Relaxed structures from a DFT study of O2 adsorbed on Ru(10-15) precovered with 8.9 O per nm²

They can include metastable forms and reference structures, such as a clean host or a free molecule. Learned potentials proposed many of the starting structures, and made any amorphous part.

A slab (O14Ru80), relaxed in rev-vdW-DF2 with the first 40 atoms held:
94
Lattice="12.5651 0 0 -1.1695 10.7792 0 0 0 22.5" pbc="T T F"
Ru 6.883 0.747 6
Ru 6.591 3.442 6
Ru 6.299 6.136 6
Ru 6.006 8.831 6
Ru 0.308 0.034 6.134
Ru 0.016 2.728 6.134
Ru -0.276 5.423 6.134
Ru -0.569 8.118 6.134
Ru 4.544 1.856 6.804
Ru 4.252 4.551 6.804
Ru 3.96 7.246 6.804
Ru 3.667 9.941 6.804
Ru 10.535 1.143 6.937
Ru 10.242 3.838 6.937
Ru 9.95 6.533 6.937
Ru 9.657 9.227 6.937
Ru 2.498 0.271 7.607
Ru 2.205 2.966 7.607
Ru 1.913 5.661 7.607
Ru 1.621 8.355 7.607
Ru 8.196 2.252 7.741
Ru 7.903 4.947 7.741
Ru 7.611 7.642 7.741
Ru 7.318 10.337 7.741
Ru 0.159 1.381 8.411
Ru -0.134 4.075 8.411
Ru -0.426 6.77 8.411
Ru -0.718 9.465 8.411
Ru 6.149 0.667 8.544
Ru 5.857 3.362 8.544
Ru 5.564 6.057 8.544
Ru 5.272 8.752 8.544
Ru 10.385 2.49 9.214
Ru 10.092 5.185 9.214
Ru 9.8 7.88 9.214
Ru 9.508 10.574 9.214
Ru 3.81 1.777 9.348
Ru 3.518 4.471 9.348
Ru 3.225 7.166 9.348
Ru 2.933 9.861 9.348
Ru 8.347 0.913 9.985
Ru 8.06 3.602 9.998
Ru 7.762 6.288 9.989
Ru 7.472 8.986 10.008
Ru 1.744 0.199 10.102
Ru 1.493 2.877 10.149
Ru 1.204 5.595 10.146
Ru 0.878 8.27 10.111
Ru 5.978 1.997 10.802
Ru 5.67 4.707 10.815
Ru 5.377 7.4 10.812
Ru 5.082 10.115 10.809
Ru 11.981 1.3 10.923
Ru 11.684 3.993 10.915
Ru 11.4 6.691 10.927
Ru 11.109 9.386 10.965
Ru 3.992 0.458 11.633
Ru 3.645 3.145 11.594
Ru 3.373 5.793 11.615
Ru 3.116 8.499 11.613
Ru 9.707 2.422 11.826
Ru 9.414 5.106 11.824
Ru 9.093 7.805 11.812
Ru 8.801 10.493 11.81
Ru 1.642 1.538 12.421
Ru 1.391 4.243 12.36
Ru 1.048 6.918 12.413
Ru 0.724 9.644 12.409
Ru 7.506 0.825 12.534
Ru 7.223 3.509 12.492
Ru 6.939 6.2 12.493
Ru 6.606 8.902 12.502
O 9.352 1.018 13.225
Ru 11.972 2.697 13.162
O 9.035 3.712 13.236
Ru 11.68 5.32 13.162
O 8.755 6.398 13.226
Ru 11.313 8.116 13.213
O 8.392 9.086 13.203
Ru 11.035 10.674 13.215
O 2.958 0.343 13.339
Ru 5.365 1.921 13.321
O 2.031 8.399 13.278
Ru 4.5 10.096 13.327
Ru 5.034 4.674 13.379
Ru 4.792 7.257 13.385
O 0.564 1.41 14.117
O 0.434 4.139 14.108
O -0.029 6.827 14.113
O 5.038 3.138 14.645
O 4.534 8.797 14.617
O 4.785 5.954 14.774
O 10.58 8.641 14.941
O 10.43 9.995 14.941

A slab (O14Ru80), relaxed in rev-vdW-DF2 with the first 40 atoms held:
94
Lattice="12.5651 0 0 -1.1695 10.7792 0 0 0 22.5" pbc="T T F"
Ru 6.883 0.747 6
Ru 6.591 3.442 6
Ru 6.299 6.136 6
Ru 6.006 8.831 6
Ru 0.308 0.034 6.134
Ru 0.016 2.728 6.134
Ru -0.276 5.423 6.134
Ru -0.569 8.118 6.134
Ru 4.544 1.856 6.804
Ru 4.252 4.551 6.804
Ru 3.96 7.246 6.804
Ru 3.667 9.941 6.804
Ru 10.535 1.143 6.937
Ru 10.242 3.838 6.937
Ru 9.95 6.533 6.937
Ru 9.657 9.227 6.937
Ru 2.498 0.271 7.607
Ru 2.205 2.966 7.607
Ru 1.913 5.661 7.607
Ru 1.621 8.355 7.607
Ru 8.196 2.252 7.741
Ru 7.903 4.947 7.741
Ru 7.611 7.642 7.741
Ru 7.318 10.337 7.741
Ru 0.159 1.381 8.411
Ru -0.134 4.075 8.411
Ru -0.426 6.77 8.411
Ru -0.718 9.465 8.411
Ru 6.149 0.667 8.544
Ru 5.857 3.362 8.544
Ru 5.564 6.057 8.544
Ru 5.272 8.752 8.544
Ru 10.385 2.49 9.214
Ru 10.092 5.185 9.214
Ru 9.8 7.88 9.214
Ru 9.508 10.574 9.214
Ru 3.81 1.777 9.348
Ru 3.518 4.471 9.348
Ru 3.225 7.166 9.348
Ru 2.933 9.861 9.348
Ru 8.335 0.92 9.984
Ru 8.057 3.604 9.991
Ru 7.758 6.28 9.979
Ru 7.497 8.99 10.027
Ru 1.754 0.2 10.107
Ru 1.493 2.874 10.148
Ru 1.196 5.599 10.147
Ru 0.877 8.267 10.107
Ru 5.976 1.999 10.816
Ru 5.673 4.715 10.814
Ru 5.391 7.403 10.806
Ru 5.089 10.098 10.825
Ru 11.987 1.306 10.922
Ru 11.679 3.994 10.913
Ru 11.405 6.684 10.921
Ru 11.079 9.381 10.967
Ru 4 0.449 11.633
Ru 3.654 3.147 11.613
Ru 3.364 5.796 11.611
Ru 3.126 8.502 11.635
Ru 9.07 7.846 11.747
Ru 8.792 10.445 11.739
Ru 9.706 2.432 11.825
Ru 9.414 5.104 11.83
Ru 1.621 1.539 12.414
Ru 1.386 4.24 12.36
Ru 1.037 6.931 12.416
Ru 0.696 9.618 12.401
Ru 7.535 0.796 12.503
Ru 7.242 3.515 12.486
Ru 6.945 6.228 12.488
Ru 6.673 8.899 12.456
O 9.377 0.934 13.18
Ru 11.961 2.703 13.156
Ru 11.679 5.317 13.158
O 8.767 6.49 13.194
Ru 11.248 8.118 13.208
Ru 10.971 10.649 13.208
O 2.898 0.323 13.291
O 9.035 3.711 13.265
O 2.024 8.393 13.295
Ru 5.394 1.987 13.375
Ru 5.064 4.637 13.373
Ru 4.807 7.288 13.367
Ru 4.546 10.039 13.382
O 0.519 1.377 14.102
O 0.437 4.137 14.109
O -0.072 6.851 14.105
O 5.525 0.617 14.709
O 5.124 3.293 14.737
O 4.828 5.962 14.736
O 4.648 8.665 14.696
O 10.368 8.615 14.873
O 10.221 9.974 14.873

A slab (O14Ru80), relaxed in rev-vdW-DF2 with the first 40 atoms held:
94
Lattice="12.5651 0 0 -1.1695 10.7792 0 0 0 22.5" pbc="T T F"
Ru 6.883 0.747 6
Ru 6.591 3.442 6
Ru 6.299 6.136 6
Ru 6.006 8.831 6
Ru 0.308 0.034 6.134
Ru 0.016 2.728 6.134
Ru -0.276 5.423 6.134
Ru -0.569 8.118 6.134
Ru 4.544 1.856 6.804
Ru 4.252 4.551 6.804
Ru 3.96 7.246 6.804
Ru 3.667 9.941 6.804
Ru 10.535 1.143 6.937
Ru 10.242 3.838 6.937
Ru 9.95 6.533 6.937
Ru 9.657 9.227 6.937
Ru 2.498 0.271 7.607
Ru 2.205 2.966 7.607
Ru 1.913 5.661 7.607
Ru 1.621 8.355 7.607
Ru 8.196 2.252 7.741
Ru 7.903 4.947 7.741
Ru 7.611 7.642 7.741
Ru 7.318 10.337 7.741
Ru 0.159 1.381 8.411
Ru -0.134 4.075 8.411
Ru -0.426 6.77 8.411
Ru -0.718 9.465 8.411
Ru 6.149 0.667 8.544
Ru 5.857 3.362 8.544
Ru 5.564 6.057 8.544
Ru 5.272 8.752 8.544
Ru 10.385 2.49 9.214
Ru 10.092 5.185 9.214
Ru 9.8 7.88 9.214
Ru 9.508 10.574 9.214
Ru 3.81 1.777 9.348
Ru 3.518 4.471 9.348
Ru 3.225 7.166 9.348
Ru 2.933 9.861 9.348
Ru 8.338 0.909 9.999
Ru 8.056 3.607 10
Ru 7.764 6.289 9.998
Ru 7.474 8.986 10.007
Ru 1.753 0.194 10.099
Ru 1.497 2.873 10.142
Ru 1.196 5.592 10.127
Ru 0.897 8.268 10.117
Ru 5.97 2.007 10.815
Ru 5.677 4.706 10.808
Ru 5.388 7.399 10.803
Ru 5.087 10.103 10.815
Ru 11.981 1.304 10.933
Ru 11.684 4.001 10.928
Ru 11.403 6.7 10.927
Ru 11.103 9.382 10.953
Ru 3.99 0.432 11.623
Ru 3.654 3.144 11.602
Ru 3.342 5.815 11.605
Ru 3.077 8.484 11.588
Ru 9.702 2.425 11.828
Ru 9.42 5.109 11.839
Ru 9.1 7.806 11.822
Ru 8.802 10.488 11.82
Ru 1.393 4.225 12.346
Ru 0.734 9.578 12.343
Ru 1.63 1.546 12.423
Ru 1.098 6.981 12.354
Ru 7.505 0.818 12.513
Ru 7.219 3.515 12.498
Ru 6.926 6.201 12.5
Ru 6.608 8.893 12.5
O 9.331 1.014 13.221
Ru 11.959 2.703 13.168
O 9.033 3.709 13.242
Ru 11.718 5.333 13.17
O 8.749 6.403 13.23
Ru 11.372 8.116 13.191
O 8.4 9.085 13.219
Ru 11.029 10.661 13.213
O 2.879 0.234 13.273
Ru 5.358 1.983 13.37
Ru 5.025 4.642 13.363
Ru 4.727 7.315 13.36
Ru 4.482 10.001 13.37
O 0.549 1.406 14.111
O 0.453 4.133 14.101
O 0.103 6.855 14.061
O 5.427 0.596 14.684
O 5.082 3.294 14.726
O 4.714 5.965 14.71
O 4.455 8.651 14.712
O 10.65 8.606 14.94
O 10.469 9.955 14.942

A slab (O12Ru80), relaxed in rev-vdW-DF2 with the first 40 atoms held:
92
Lattice="12.5651 0 0 -1.1695 10.7792 0 0 0 22.5" pbc="T T F"
Ru 6.883 0.747 6
Ru 6.591 3.442 6
Ru 6.299 6.136 6
Ru 6.006 8.831 6
Ru 0.308 0.034 6.134
Ru 0.016 2.728 6.134
Ru -0.276 5.423 6.134
Ru -0.569 8.118 6.134
Ru 4.544 1.856 6.804
Ru 4.252 4.551 6.804
Ru 3.96 7.246 6.804
Ru 3.667 9.941 6.804
Ru 10.535 1.143 6.937
Ru 10.242 3.838 6.937
Ru 9.95 6.533 6.937
Ru 9.657 9.227 6.937
Ru 2.498 0.271 7.607
Ru 2.205 2.966 7.607
Ru 1.913 5.661 7.607
Ru 1.621 8.355 7.607
Ru 8.196 2.252 7.741
Ru 7.903 4.947 7.741
Ru 7.611 7.642 7.741
Ru 7.318 10.337 7.741
Ru 0.159 1.381 8.411
Ru -0.134 4.075 8.411
Ru -0.426 6.77 8.411
Ru -0.718 9.465 8.411
Ru 6.149 0.667 8.544
Ru 5.857 3.362 8.544
Ru 5.564 6.057 8.544
Ru 5.272 8.752 8.544
Ru 10.385 2.49 9.214
Ru 10.092 5.185 9.214
Ru 9.8 7.88 9.214
Ru 9.508 10.574 9.214
Ru 3.81 1.777 9.348
Ru 3.518 4.471 9.348
Ru 3.225 7.166 9.348
Ru 2.933 9.861 9.348
Ru 8.345 0.912 9.985
Ru 8.059 3.602 9.998
Ru 7.761 6.288 9.991
Ru 7.469 8.986 10.007
Ru 1.748 0.201 10.098
Ru 0.882 8.268 10.107
Ru 1.49 2.88 10.155
Ru 1.202 5.592 10.153
Ru 5.975 1.996 10.804
Ru 5.672 4.708 10.814
Ru 5.376 7.4 10.817
Ru 5.086 10.115 10.813
Ru 11.968 1.298 10.925
Ru 11.69 3.993 10.917
Ru 11.386 6.69 10.928
Ru 11.111 9.385 10.943
Ru 3.993 0.463 11.633
Ru 3.641 3.144 11.6
Ru 3.367 5.794 11.62
Ru 3.118 8.495 11.611
Ru 9.703 2.422 11.821
Ru 9.407 5.106 11.82
Ru 9.078 7.815 11.805
Ru 8.79 10.482 11.801
Ru 1.626 1.538 12.425
Ru 1.389 4.244 12.369
Ru 1.028 6.917 12.419
Ru 0.722 9.647 12.392
Ru 7.509 0.825 12.537
Ru 7.223 3.509 12.49
Ru 6.941 6.2 12.493
Ru 6.629 8.902 12.501
O 9.367 1.012 13.222
Ru 11.963 2.697 13.162
O 9.037 3.712 13.234
Ru 11.669 5.319 13.16
O 8.766 6.407 13.225
Ru 11.3 8.129 13.159
O 8.437 9.093 13.239
Ru 11.029 10.658 13.158
O 2.941 0.338 13.328
Ru 5.369 1.919 13.324
O 2.013 8.401 13.264
Ru 4.506 10.095 13.326
Ru 5.033 4.674 13.375
Ru 4.797 7.264 13.388
O 0.51 1.332 14.124
O 0.422 4.14 14.122
O -0.105 6.893 14.122
O 5.04 3.139 14.646
O 4.531 8.801 14.622
O 4.788 5.956 14.77
